Relaxed structures: Ni(001) on N-ended TaN(10−12) (tungsten carbide structure)

The metal film is strained to fit the substrate, and the learned potential PET-MAD placed it. DFT then relaxed the substrate's upper half and the film's two nearest planes, with the rest of the film rigid.

The strained film alone (60 Ni atoms), relaxed in r2SCAN+rVV10:
60
Lattice="2.5851 7.8549 0 -9.1585 5.2366 0 0 0 25.9302" pbc="T T F"
Ni -0.546 1.111 15.822
Ni -3.599 2.857 15.822
Ni -1.25 3.38 15.822
Ni 1.099 3.904 15.822
Ni -6.652 4.602 15.822
Ni -4.303 5.126 15.822
Ni -1.954 5.65 15.822
Ni 0.394 6.173 15.822
Ni -7.356 6.871 15.822
Ni -5.007 7.395 15.822
Ni -2.658 7.919 15.822
Ni -0.31 8.442 15.822
Ni -5.711 9.664 15.822
Ni -3.363 10.188 15.822
Ni -6.415 11.933 15.822
Ni -2.072 1.984 17.56
Ni 0.276 2.508 17.56
Ni -5.125 3.73 17.56
Ni -2.776 4.253 17.56
Ni -0.428 4.777 17.56
Ni -8.178 5.475 17.56
Ni -5.829 5.999 17.56
Ni -3.481 6.522 17.56
Ni -1.132 7.046 17.56
Ni 1.217 7.57 17.56
Ni -6.533 8.268 17.56
Ni -4.185 8.792 17.56
Ni -1.836 9.315 17.56
Ni -7.238 10.537 17.56
Ni -4.889 11.061 17.56
Ni -0.546 1.111 19.382
Ni -3.599 2.856 19.382
Ni -1.25 3.38 19.382
Ni 1.098 3.904 19.382
Ni -6.652 4.602 19.382
Ni -4.303 5.125 19.382
Ni -1.954 5.649 19.382
Ni 0.394 6.173 19.382
Ni -7.356 6.871 19.382
Ni -5.007 7.395 19.382
Ni -2.659 7.918 19.382
Ni -0.31 8.442 19.382
Ni -5.712 9.664 19.382
Ni -3.363 10.188 19.382
Ni -6.416 11.933 19.382
Ni -2.073 1.983 21.116
Ni 0.276 2.507 21.116
Ni -5.126 3.729 21.116
Ni -2.777 4.253 21.116
Ni -0.428 4.776 21.116
Ni -8.178 5.475 21.116
Ni -5.83 5.998 21.116
Ni -3.481 6.522 21.116
Ni -1.132 7.046 21.116
Ni 1.217 7.569 21.116
Ni -6.534 8.267 21.116
Ni -4.185 8.791 21.116
Ni -1.836 9.315 21.116
Ni -7.238 10.537 21.116
Ni -4.889 11.06 21.116

The substrate's slab alone (35 N and 35 Ta atoms), relaxed in r2SCAN+rVV10:
70
Lattice="2.5851 7.8549 0 -9.1585 5.2366 0 0 0 25.9302" pbc="T T F"
Ta -1.208 2.67 5.5
Ta -9.052 5.289 5.5
Ta -2.522 5.289 5.5
Ta -3.837 7.907 5.5
Ta -5.152 10.525 5.5
N -7.089 4.637 6.297
N -0.56 4.637 6.297
N -8.403 7.255 6.297
N -1.874 7.255 6.297
N -3.189 9.873 6.297
Ta -3.806 3.007 6.587
Ta -5.12 5.625 6.587
Ta 1.409 5.625 6.587
Ta -6.435 8.243 6.587
Ta 0.094 8.243 6.587
N -1.846 2.351 7.479
N -3.16 4.969 7.479
N -4.475 7.588 7.479
N 2.054 7.588 7.479
N -5.79 10.206 7.479
Ta 0.098 3.328 7.897
Ta -7.745 5.946 7.897
Ta -1.216 5.946 7.897
Ta -2.531 8.565 7.897
Ta -3.846 11.183 7.897
N -4.482 2.667 8.696
N -5.796 5.286 8.696
N 0.733 5.286 8.696
N -7.111 7.904 8.696
N -0.582 7.904 8.696
Ta -1.226 1.024 9.161
Ta -2.541 3.642 9.161
Ta -3.855 6.26 9.161
Ta -5.17 8.879 9.161
Ta -6.485 11.497 9.161
N -0.604 2.975 10.017
N -8.447 5.593 10.017
N -1.918 5.593 10.017
N -3.233 8.212 10.017
N -4.548 10.83 10.017
Ta -5.189 3.951 10.376
Ta -6.504 6.569 10.376
Ta 0.025 6.569 10.376
Ta -7.819 9.188 10.377
Ta -1.29 9.188 10.376
N -3.25 3.285 11.14
N -4.565 5.904 11.14
N -5.88 8.522 11.141
N 0.649 8.522 11.141
N -7.195 11.141 11.14
Ta 0.061 1.671 11.765
Ta -1.253 4.289 11.765
Ta -2.568 6.907 11.765
Ta -3.883 9.525 11.764
Ta -5.197 12.143 11.765
N -5.858 3.615 12.372
N 0.671 3.615 12.372
N -7.173 6.233 12.372
N -0.644 6.233 12.372
N -1.958 8.851 12.372
Ta -2.676 1.935 12.884
Ta -3.99 4.553 12.884
Ta -5.305 7.172 12.884
Ta 1.224 7.171 12.884
Ta -6.62 9.79 12.884
N -2.469 3.677 13.649
N -3.784 6.296 13.65
N -5.098 8.915 13.65
N -6.412 11.532 13.649
N -1.155 1.059 13.65
